Relaxed crystal structures

Cs2CaSnTe4 (I-42m), relaxed in r2SCAN+rVV10:
{"group": "I-42m", "cell": {"a": 9.139, "c": 7.76}, "sites": [["Cs", "4c", 0, 0.5, 0], ["Ca", "2a", 0, 0, 0], ["Sn", "2b", 0, 0, 0.5], ["Te", "8i", 0.17, 0.17, 0.2796]]}

Cs2BaSnTe4 (I-42m), relaxed in r2SCAN:
{"group": "I-42m", "cell": {"a": 9.202, "c": 8.413}, "sites": [["Cs", "4c", 0, 0.5, 0], ["Ba", "2a", 0, 0, 0], ["Sn", "2b", 0, 0, 0.5], ["Te", "8i", 0.1737, 0.1737, 0.3043]]}

Cs2MgSnPo4 (I-42m), relaxed in r2SCAN+rVV10:
{"group": "I-42m", "cell": {"a": 9.309, "c": 7.554}, "sites": [["Cs", "4c", 0, 0.5, 0], ["Mg", "2a", 0, 0, 0], ["Sn", "2b", 0, 0, 0.5], ["Po", "8i", 0.1678, 0.1678, 0.2563]]}

Rb2BaSnTe4 (I-42m), relaxed in r2SCAN+rVV10:
{"group": "I-42m", "cell": {"a": 8.662, "c": 8.338}, "sites": [["Rb", "4c", 0, 0.5, 0], ["Ba", "2a", 0, 0, 0], ["Sn", "2b", 0, 0, 0.5], ["Te", "8i", 0.1858, 0.1858, 0.3053]]}

Fr2MgSnTe4 (I-42m), relaxed in r2SCAN+rVV10:
{"group": "I-42m", "cell": {"a": 9.26, "c": 7.517}, "sites": [["Fr", "4c", 0, 0.5, 0], ["Mg", "2a", 0, 0, 0], ["Sn", "2b", 0, 0, 0.5], ["Te", "8i", 0.1604, 0.1604, 0.2579]]}

Fr2CdSnTe4 (I-42m), relaxed in r2SCAN+rVV10:
{"group": "I-42m", "cell": {"a": 9.228, "c": 7.592}, "sites": [["Fr", "4c", 0, 0.5, 0], ["Cd", "2a", 0, 0, 0], ["Sn", "2b", 0, 0, 0.5], ["Te", "8i", 0.1615, 0.1615, 0.2608]]}

Fr2MgSnTe4 (Fddd), relaxed in r2SCAN+rVV10:
{"group": "Fddd", "origin": 1, "cell": {"a": 6.846, "b": 15.072, "c": 27.52}, "sites": [["Fr", "16g", 0, 0, 0.3194], ["Sn", "8a", 0, 0, 0], ["Mg", "8b", 0, 0, 0.5], ["Te", "32h", 0.2442, 0.103, 0.0558]]}

Fr2MgSnTe4 (C2/c), relaxed in r2SCAN+rVV10:
{"group": "C2/c", "cell": {"a": 12.474, "b": 12.38, "c": 18.375, "beta": 100.32}, "sites": [["Fr", "8f", 0.4669, 0.1804, 0.1042], ["Fr", "8f", 0.2178, 0.0556, 0.6099], ["Mg", "8f", 0.4021, 0.1826, 0.8283], ["Sn", "8f", 0.1485, 0.0672, 0.3388], ["Te", "4e", 0, 0.9292, 0.25], ["Te", "4e", 0, 0.4584, 0.25], ["Te", "8f", 0.222, 0.4191, 0.0748], ["Te", "8f", 0.2609, 0.1914, 0.2553], ["Te", "8f", 0.4608, 0.3168, 0.5705]]}
